Relaxed structures: Ge/Si0.90625Sn0.09375 on Ge(110)

Each layer is strained to the substrate's lattice, and an alloy is one quasirandom cell.

A superlattice of the two layers (Ge64Si58Sn6), relaxed in r2SCAN:
128
Lattice="7.9903 0 0 0 11.3 0 0 0 31.4836" pbc="T T T"
Ge 4.025 0.061 0.939
Ge 7.978 0.11 0.982
Ge 6.012 4.133 0.987
Ge 1.975 4.172 0.993
Ge 7.977 5.612 0.974
Ge 6.03 9.906 1.004
Ge 4.002 5.511 1.132
Ge 1.985 10.016 1.103
Ge 4.015 1.404 2.998
Ge 1.99 2.793 3.014
Ge 6.006 2.815 3.042
Ge 4.003 7.056 3.026
Ge 7.989 7.058 2.97
Ge 2 8.486 3.015
Ge 5.998 8.49 3.009
Ge 7.978 1.404 3.05
Ge 2.006 4.237 4.999
Ge 5.993 4.26 5.014
Ge 0.01 5.661 4.994
Ge 3.993 5.67 5.039
Ge 2.005 9.858 5.039
Ge 5.991 9.865 5.03
Ge 0.004 11.266 5.025
Ge 3.997 11.284 5.001
Ge 0.002 1.403 7.011
Ge 3.998 1.406 7.003
Ge 1.999 2.822 7.004
Ge 5.996 2.825 7.007
Ge 0.006 7.053 7.016
Ge 3.995 7.054 7.048
Ge 2.001 8.467 7.044
Ge 5.994 8.461 7.029
Ge 0 0.001 9.023
Ge 3.998 0 9.018
Ge 1.998 4.223 9.018
Ge 5.995 4.224 9.022
Ge 0.002 5.639 9.019
Ge 3.996 5.635 9.033
Ge 1.998 9.887 9.032
Ge 5.995 9.882 9.021
Ge 0 1.408 11.028
Ge 3.995 1.407 11.027
Ge 1.997 2.821 11.025
Ge 5.994 2.821 11.029
Ge 0.001 7.05 11.026
Ge 3.993 7.049 11.026
Ge 1.998 8.471 11.027
Ge 5.992 8.465 11.016
Ge 3.996 0.002 13.034
Ge 7.986 0.002 13.03
Ge 1.996 4.218 13.037
Ge 5.992 4.223 13.038
Ge -0.001 5.647 13.04
Ge 3.993 5.644 13.027
Ge 1.995 9.883 13.024
Ge 5.992 9.879 13.01
Ge 3.995 7.054 15.027
Ge 1.996 8.49 15.034
Ge 5.989 8.498 15.024
Ge 3.999 1.383 15.069
Ge 7.981 1.38 15.062
Ge 1.993 2.816 15.056
Ge 5.992 2.837 15.067
Ge 7.986 7.054 15.055
Si 1.997 4.278 16.97
Si 5.988 4.29 16.997
Si 0.011 5.618 16.994
Si 3.979 5.624 16.955
Si 1.997 9.901 16.981
Si 5.986 9.896 16.981
Si 7.989 11.245 17.007
Si 3.99 11.258 17.023
Si 0.009 1.487 18.814
Si 1.985 2.842 18.843
Si 5.999 2.804 18.84
Si 3.971 7.041 18.838
Si 5.988 8.345 18.767
Si 3.98 1.482 18.857
Si 0.014 7.05 18.886
Si 1.993 8.468 18.862
Si 4.006 5.498 20.645
Si 1.977 10.063 20.64
Si 3.901 0.136 20.792
Si 0.094 0.177 20.755
Si 1.973 4.214 20.79
Si 6.003 4.177 20.762
Si 7.96 5.604 20.796
Sn 6.015 9.946 20.772
Si 5.988 2.818 22.742
Sn 4.084 6.965 22.723
Sn 1.884 8.575 22.704
Si 0.019 1.461 22.76
Si 3.972 1.457 22.766
Si 1.996 2.846 22.765
Si 7.902 6.95 22.761
Si 6.12 8.469 22.849
Si 4.012 0.019 24.691
Si 7.983 0.043 24.709
Si 1.978 4.23 24.691
Si 6.001 4.203 24.705
Si 7.987 5.594 24.698
Si 6.019 9.913 24.705
Si 3.986 5.504 24.789
Si 1.987 10.024 24.79
Si 5.99 8.367 26.508
Si 3.995 1.479 26.578
Si 7.989 1.487 26.578
Si 1.978 2.822 26.579
Si 6.008 2.794 26.595
Si 3.978 7.043 26.581
Si 0.011 7.058 26.583
Si 1.995 8.486 26.596
Si 4.005 5.523 28.406
Si 1.984 10.041 28.404
Si 0.098 0.144 28.492
Si 3.901 0.118 28.506
Si 1.979 4.233 28.504
Si 6.002 4.208 28.482
Si 7.966 5.614 28.501
Sn 6.012 9.93 28.542
Si 3.972 1.481 30.443
Si 5.991 2.806 30.427
Si 0.026 1.489 30.45
Si 2 2.85 30.459
Sn 4.081 6.961 30.501
Si 7.909 6.952 30.466
Sn 1.886 8.558 30.469
Si 6.123 8.434 30.605
